Relaxed surfaces of Sr10V6O25 (P-6)

Miller indices refer to the conventional cell with roughly a = 10.1 Å, c = 7.4 Å. A slab's termination, or an adsorbate's site, needn't be the most stable one. Unless it was free, the lattice is the bulk crystal's, which may come from another functional.

A (0001) slab (50 O, 20 Sr and 12 V atoms), relaxed in r2SCAN+rVV10 with the first 33 atoms held:
82
Lattice="10.0191 0 0 -5.0095 8.6768 0 0 0 30.2072" pbc="T T F"
O 0 0 13.283
V 6.103 0.292 13.283
O 4.605 1.108 13.283
Sr -1.099 2.033 13.283
V 2.211 3.245 13.283
O 6.756 3.434 13.283
O 3.667 4.134 13.283
O 0.804 4.228 13.283
V 6.715 5.14 13.283
O -1.75 5.867 13.283
Sr 3.799 6.709 13.283
O 0.946 7.259 13.283
Sr -2.7 8.612 13.283
O 6.942 0.836 14.662
O 2.263 2.246 14.662
O 5.824 5.594 14.662
Sr 5.01 2.892 15.114
Sr 0 5.785 15.093
O -0.727 2.855 15.649
O 2.9 6.62 15.649
O -2.173 7.879 15.649
Sr 7.319 0.111 16.979
O 4.001 1.416 16.979
Sr 1.446 2.282 16.979
O 6.792 2.757 16.979
V -1.632 3.39 16.979
O 4.235 4.503 16.979
O 1.399 4.698 16.979
O -1.64 5.116 16.979
V 2.89 5.569 16.979
Sr 6.263 6.283 16.979
O 0.241 7.54 16.979
V -1.258 8.395 16.979
Sr 0 5.785 8.079
O -0.497 3.245 8.151
O 2.448 6.624 8.151
O -1.951 7.485 8.151
O 3.809 1.357 9.323
O 6.939 2.62 9.323
O 4.281 4.7 9.323
V -1.546 3.317 9.502
V 2.91 5.68 9.502
V -1.364 8.357 9.502
Sr 7.253 0.16 9.69
Sr 1.522 2.315 9.69
Sr 6.254 6.202 9.69
O 1.484 4.738 9.843
O -1.648 5.022 9.843
O 0.164 7.593 9.843
O -0.715 2.47 10.721
O 3.228 6.823 10.721
O -2.513 8.061 10.721
Sr 5.01 2.892 11.368
Sr 0 5.785 11.609
O 6.908 0.887 11.888
O 2.324 2.251 11.888
O 5.797 5.539 11.888
O -0.73 2.82 18.279
O 2.932 6.634 18.279
O -2.202 7.899 18.279
Sr 5.01 2.892 18.831
Sr 0 5.785 19.128
O 6.975 0.917 19.245
O 2.316 2.178 19.245
O 5.738 5.583 19.245
O 0 0 20.427
O 4.631 1.046 20.623
Sr -1.092 2.03 20.621
O 6.797 3.488 20.623
O 0.691 3.964 20.639
O 3.6 4.143 20.623
O -1.922 6.096 20.639
Sr 3.797 6.716 20.621
O 1.231 7.293 20.639
Sr -2.706 8.607 20.621
V 6.194 0.318 20.655
V 2.188 3.154 20.655
V 6.647 5.205 20.655
O 6.954 1.01 22.002
O 2.407 2.149 22.002
O 5.667 5.517 22.002
Sr 5.01 2.892 22.26

A (0001) slab (50 O, 20 Sr and 12 V atoms), relaxed in r2SCAN+rVV10 with the first 33 atoms held:
82
Lattice="10.0191 0 0 -5.0095 8.6768 0 0 0 29.6511" pbc="T T F"
O 0 0 12.727
V 6.103 0.292 12.727
O 4.605 1.108 12.727
Sr -1.099 2.033 12.727
V 2.211 3.245 12.727
O 6.756 3.434 12.727
O 3.667 4.134 12.727
O 0.804 4.228 12.727
V 6.715 5.14 12.727
O -1.75 5.867 12.727
Sr 3.799 6.709 12.727
O 0.946 7.259 12.727
Sr -2.7 8.612 12.727
O 6.942 0.836 14.106
O 2.263 2.246 14.106
O 5.824 5.594 14.106
Sr 0 5.785 14.537
Sr 5.01 2.892 14.558
O -0.727 2.855 15.093
O 2.9 6.62 15.093
O -2.173 7.879 15.093
Sr 7.319 0.111 16.423
O 4.001 1.416 16.423
Sr 1.446 2.282 16.423
O 6.792 2.757 16.423
V -1.632 3.39 16.423
O 4.235 4.503 16.423
O 1.399 4.698 16.423
O -1.64 5.116 16.423
V 2.89 5.569 16.423
Sr 6.263 6.283 16.423
O 0.241 7.54 16.423
V -1.258 8.395 16.423
O -0.826 2.173 8.05
O 3.54 6.875 8.05
O -2.715 8.305 8.05
O 1.616 4.699 8.782
O -1.749 4.928 8.782
O 0.132 7.727 8.782
Sr 7.302 0.134 8.948
Sr 1.474 2.286 8.948
Sr 6.252 6.257 8.948
V -1.629 3.246 9.109
V 3.013 5.643 9.109
V -1.384 8.464 9.109
O 3.812 1.456 9.327
O 6.852 2.573 9.327
O 4.365 4.647 9.327
O -0.649 3.152 10.525
O 2.604 6.539 10.525
O -1.955 7.663 10.525
Sr 0 5.785 10.585
Sr 5.01 2.892 10.827
O 7.034 0.756 11.405
O 2.147 2.208 11.405
O 5.848 5.713 11.405
O -0.711 2.898 17.788
O 2.855 6.612 17.788
O -2.144 7.843 17.788
Sr 5.01 2.892 18.173
Sr 0 5.785 18.236
O 7.045 0.749 18.847
O 2.135 2.201 18.847
O 5.848 5.727 18.847
Sr -1.091 2.008 20.01
Sr 3.816 6.728 20.01
Sr -2.725 8.617 20.01
O 0 0 20.089
O 4.627 1.051 20.066
O 6.795 3.482 20.066
O 3.606 4.144 20.066
V 6.156 0.294 20.213
V 2.186 3.198 20.213
V 6.686 5.184 20.213
O 0.685 4.103 20.372
O -1.799 6.032 20.372
O 1.114 7.218 20.372
O 6.85 1.045 21.555
O 2.49 2.222 21.555
O 5.689 5.41 21.555
Sr 5.01 2.892 21.739
Sr 0 5.785 21.845

A (10-10) slab (50 O, 20 Sr and 12 V atoms), relaxed in r2SCAN+rVV10 with the first 41 atoms held:
82
Lattice="7.3927 0 0 0 10.0191 0 0 0 32.5399" pbc="T T F"
Sr 3.696 3.756 12.126
O 0 1.75 12.543
Sr 1.81 0 12.625
Sr 5.583 0 12.625
O 1.379 4.195 12.815
O 6.013 4.195 12.815
V 3.696 7.129 12.841
O 3.696 1.64 13.294
V 0 3.304 13.27
O 3.696 8.62 13.711
O 3.696 5.784 13.906
O 0 9.215 14.182
O 0 6.352 14.275
V 3.696 1.632 15.019
O 0 3.263 14.975
V 0 7.808 15.164
Sr 1.832 5.01 15.517
Sr 5.561 5.01 15.517
O 2.366 0.727 15.554
O 5.027 0.727 15.554
O 3.696 3.227 15.652
Sr 3.696 8.573 16.127
O 1.379 7.757 16.163
O 6.013 7.757 16.163
Sr 0 1.099 16.377
O 3.696 6.018 16.993
O 0 5.414 17.301
O 1.379 3.077 17.573
O 6.013 3.077 17.573
V 0 3.916 18.118
Sr 3.696 2.7 18.298
O 0 0 18.409
Sr 0 7.709 18.474
V 3.696 6.267 18.691
O 2.366 7.183 19.207
O 5.027 7.183 19.207
O 3.696 4.768 19.547
O 0 4.063 19.827
Sr 0 1.211 20.378
O 2.366 2.109 20.467
O 5.027 2.109 20.467
Sr 0 6.123 7.962
O 0 0.4 8.645
O 3.696 0.521 8.552
O 1.342 7.907 8.792
O 6.05 7.907 8.792
V 0 8.909 9.318
Sr 3.696 8.07 9.577
O 0 4.835 9.688
Sr 0 2.491 10.001
V 3.696 1.205 10.061
O 2.338 2.143 10.537
O 5.055 2.143 10.537
O 0 9.042 11.036
O 3.696 9.814 11.089
Sr 0 6.209 11.706
O 2.357 7.13 11.794
O 5.036 7.13 11.794
Sr 3.696 8.742 20.74
O 0 6.728 21.278
Sr 1.802 5.026 21.405
Sr 5.591 5.026 21.405
V 3.696 2.132 21.499
O 1.383 9.166 21.514
O 6.01 9.166 21.514
O 3.696 6.693 21.939
V 0 8.276 21.994
O 3.696 3.604 22.38
O 3.696 0.763 22.553
O 0 1.235 22.948
O 0 3.947 22.861
V 3.696 6.709 23.681
O 0 8.367 23.698
V 0 2.64 23.927
Sr 1.858 9.969 23.917
Sr 5.535 9.969 23.917
O 2.381 5.759 24.119
O 5.012 5.759 24.119
O 3.696 8.365 24.27
O 1.493 2.411 24.799
O 5.9 2.411 24.799
Sr 3.696 3.749 24.75

A (10-11) slab (50 O, 20 Sr and 12 V atoms), relaxed in r2SCAN+rVV10 with the first 37 atoms held:
82
Lattice="10.0191 0 0 5.0095 11.3991 0 0 0 27.6797" pbc="T T F"
V 7.899 4.826 11.58
O 4.605 10.433 11.659
Sr 10.019 1.579 11.896
O 3.369 4.481 11.874
O 7.91 6.489 11.911
O 7.272 0.794 11.971
O 6.409 4.163 12.145
V 6.103 9.811 12.189
O 4.283 1.898 12.327
O 9.245 4.015 12.271
Sr 12.329 9.54 12.42
O 10.019 9.589 12.378
Sr 5.01 6.214 12.876
O 6.942 11.12 12.886
V 3.378 3.167 12.993
O 10.833 6.348 13.327
O 5.956 8.51 13.297
O 1.782 2.686 13.403
Sr 6.456 2.324 13.711
Sr 8.808 8.091 13.654
O 13.279 7.45 14.2
O 9.011 1.665 14.273
O 4.283 3.623 14.353
Sr 10.019 3.998 14.735
V 11.724 6.896 14.672
O 12.855 10.516 14.696
Sr 2.31 0.672 15.119
O 8.676 6.131 15.324
O 5.813 6.202 15.263
V 8.761 0.373 15.374
O 10.833 8.137 15.427
O 7.272 3.8 15.498
O 7.91 9.557 15.513
Sr 5.01 8.561 15.631
O 11.766 5.598 15.778
V 7.22 5.455 15.9
O 5.251 11.12 15.929
O 10.758 1.699 7.681
Sr 9.012 3.207 8.355
O 3.293 2.564 8.616
O 4.824 8.197 8.838
V 1.744 2.097 9.004
O 2.759 6.062 8.983
Sr 4.862 10.602 9.213
O 5.718 1.274 9.71
O 8.619 1.368 9.664
V 3.915 7 9.734
Sr 7.081 7.281 9.676
O 10.883 3.383 9.812
O 7.938 4.804 9.83
O 12.348 10.387 9.892
O 1.701 0.749 10.082
Sr 4.876 3.537 10.125
O 5.239 5.979 10.249
V 7.168 0.613 10.283
O 6.981 9.37 10.761
Sr 11.374 5.519 11.101
Sr 8.912 11.17 11.132
O 13.216 7.486 11.197
O 1.782 2.61 16.468
O 7.723 0.884 16.642
Sr 3.693 4.423 16.895
Sr 11.335 9.961 16.919
O 9.577 4.018 17.138
V 7.879 9.55 17.226
Sr 10.049 6.475 17.518
O 4.041 6.838 17.514
O 7.514 5.712 17.572
O 13.594 9.565 17.592
O 7.714 11.205 17.611
V 10.873 3.143 17.84
O 6.456 8.767 17.786
O 9.303 8.882 17.839
Sr 7.484 3.02 17.939
O 5.459 4.055 18.386
V 13.373 8.078 18.492
Sr 5.364 10.973 18.469
O 11.783 4.307 18.619
O 11.7 7.935 18.606
O 10.081 1.938 18.786
Sr 5.79 6.254 19.104
O 4.24 8.099 19.914

A (11-21) slab (75 O, 30 Sr and 18 V atoms), relaxed in r2SCAN+rVV10 with the first 66 atoms held:
123
Lattice="12.4513 0 0 0.3583 12.4461 0 0 0 30.3098" pbc="T T F"
Sr 11.925 2.233 11.881
O 1.233 6.745 11.968
Sr 11.982 8.459 12.007
O 5.773 1.765 12.285
O 8.486 9.358 12.411
O 1.178 4.013 12.464
O 7.698 5.934 12.548
Sr 3.717 3.456 12.721
O 9.515 1.445 12.783
O 0.358 0.348 12.883
V 1.24 5.538 13.202
O 3.339 9.448 13.548
V 5.572 0.687 13.605
O 7.136 11.899 13.598
O 4.403 12.395 13.608
O 5.749 4.42 13.709
O 5.394 7.218 13.666
V 6.526 5.934 13.788
Sr 9.866 5.553 13.91
V 9.267 9.397 13.915
Sr 5.822 9.69 13.898
O 10.066 10.893 13.904
O 2.758 5.548 13.957
O 0.553 9.503 13.982
O 10.35 8.082 14.122
V 9.659 2.218 14.294
O 11.153 3.036 14.331
O 8.453 3.425 14.329
O 12.407 5.776 14.316
V 2.089 9.602 14.713
Sr 12.194 11.937 14.795
O 5.625 1.484 15.101
O 8.068 9.425 15.156
O 7.387 6.011 15.257
O 2.191 11.094 15.53
O 9.54 1.089 15.581
O 2.122 8.396 15.918
Sr 0.38 3.707 15.994
Sr 3.863 6.498 16.028
Sr 12.08 7.705 16.002
Sr 8.062 11.866 16.015
Sr 6.606 3.585 16.12
O 5.622 11.01 16.115
Sr 3.562 0.278 16.154
O 10.162 6.029 16.432
O 0.066 1.177 16.558
O 5.567 8.278 16.611
O 12.087 10.199 16.695
O 1.453 5.71 16.93
Sr 8.106 7.721 16.868
O 4.748 4.613 17.03
V 5.629 9.803 17.349
O 7.37 1.266 17.695
O 11.167 3.717 17.745
O 8.434 4.214 17.755
V 9.961 4.952 17.752
O 9.784 11.483 17.813
O 10.138 8.685 17.856
V 10.916 10.199 17.935
Sr 9.853 1.508 18.045
V 0.847 1.216 18.062
O 4.584 1.322 18.129
O 1.646 2.712 18.051
Sr 1.804 9.818 18.057
O 7.147 9.813 18.104
O 2.288 12.347 18.269
O 2.253 9.211 7.777
Sr 4.321 7.606 7.965
O 4.165 5.113 8.291
O 3.212 1.343 8.418
Sr 3.192 11.303 8.355
O 5.357 9.8 8.587
V 1.651 8.67 9.315
O 11.459 5.224 9.52
O 2.553 7.203 9.485
O 0.886 2.777 9.613
O 12.462 8.49 9.563
V 2.048 1.553 9.68
O 1.287 0.045 9.791
V 4.908 5.095 9.789
O 8.637 5.397 9.837
Sr 5.196 1.37 9.918
Sr 1.348 5.131 9.9
O 5.608 6.68 9.909
O 5.912 3.723 10.082
V 5.779 10.501 10.108
O 7.174 11.519 10.093
O 4.524 11.614 10.38
O 2.303 9.654 10.546
V 10.166 5.397 10.562
Sr 7.795 7.528 10.796
O 3.679 5.087 11.002
O 3.025 1.747 11.093
O 5.798 9.302 11.325
O 10.218 6.891 11.458
O 10.13 4.127 11.758
Sr 3.684 7.6 11.794
Sr 7.68 3.576 11.857
Sr 8.815 11.826 11.948
Sr 2.562 11.706 12.066
O 4.289 10.052 18.307
V 1.609 6.389 18.505
O 3.119 7.073 18.529
O 0.43 7.673 18.577
Sr 3.769 3.719 18.805
V 6.086 1.435 18.894
O 9.926 5.869 19.216
O 12.093 1.162 19.308
O 11.997 10.27 19.268
O 6.06 3.053 19.566
O 1.459 5.185 19.74
O 9.848 3.105 20.006
Sr 8.177 11.001 20.006
O 6.181 0.276 20.076
Sr 12.24 3.467 20.075
Sr 10.967 8.012 20.113
Sr 7.861 4.373 20.228
O 9.188 0.541 20.583
O 9.986 9.89 21.054
Sr 11.493 11.738 21.119
V 9.57 2.053 21.356
O 11.091 1.852 22.077
O 8.357 2.894 22.151
